Relaxed structures: F-43m CdS(110) on F-43m InAs(110)

1 cell of CdS(110) on 1 of InAs(110), with [1-10] along [1-10]; the film is strained by +3.9% and +3.9% in the plane and −3.8% along its normal. The learned potential PET-MAD placed the film on the substrate, for up to three pairs of terminations. DFT then relaxed up to 6 Å on each side of the interface, with the rest of the substrate held and the rest of the film rigid, and the same atoms of each slab alone.

The strained slab of F-43m CdS(110) alone (11 Cd and 11 S atoms), relaxed in r2SCAN+rVV10:
22
Lattice="4.3047 0 0 0 6.0877 0 0 0 33.6" pbc="T T F"
S 0.027 4.868 6.763
Cd 2.178 3.786 7.354
Cd 0.024 0.346 8.74
S 2.177 1.762 8.854
S 0.019 4.808 10.796
Cd 2.17 3.375 10.877
Cd 0.013 0.293 12.813
S 2.164 1.728 12.812
Cd 2.165 3.337 14.806
S 0.012 4.771 14.805
Cd 0.013 0.293 16.8
S 2.164 1.728 16.799
Cd 2.165 3.337 18.794
S 0.012 4.771 18.792
Cd 0.013 0.293 20.787
S 2.164 1.728 20.786
Cd 2.166 3.372 22.722
S 0.014 4.804 22.799
S 2.168 1.762 24.745
Cd 0.017 0.341 24.859
Cd 2.17 3.785 26.245
S 0.018 4.871 26.837
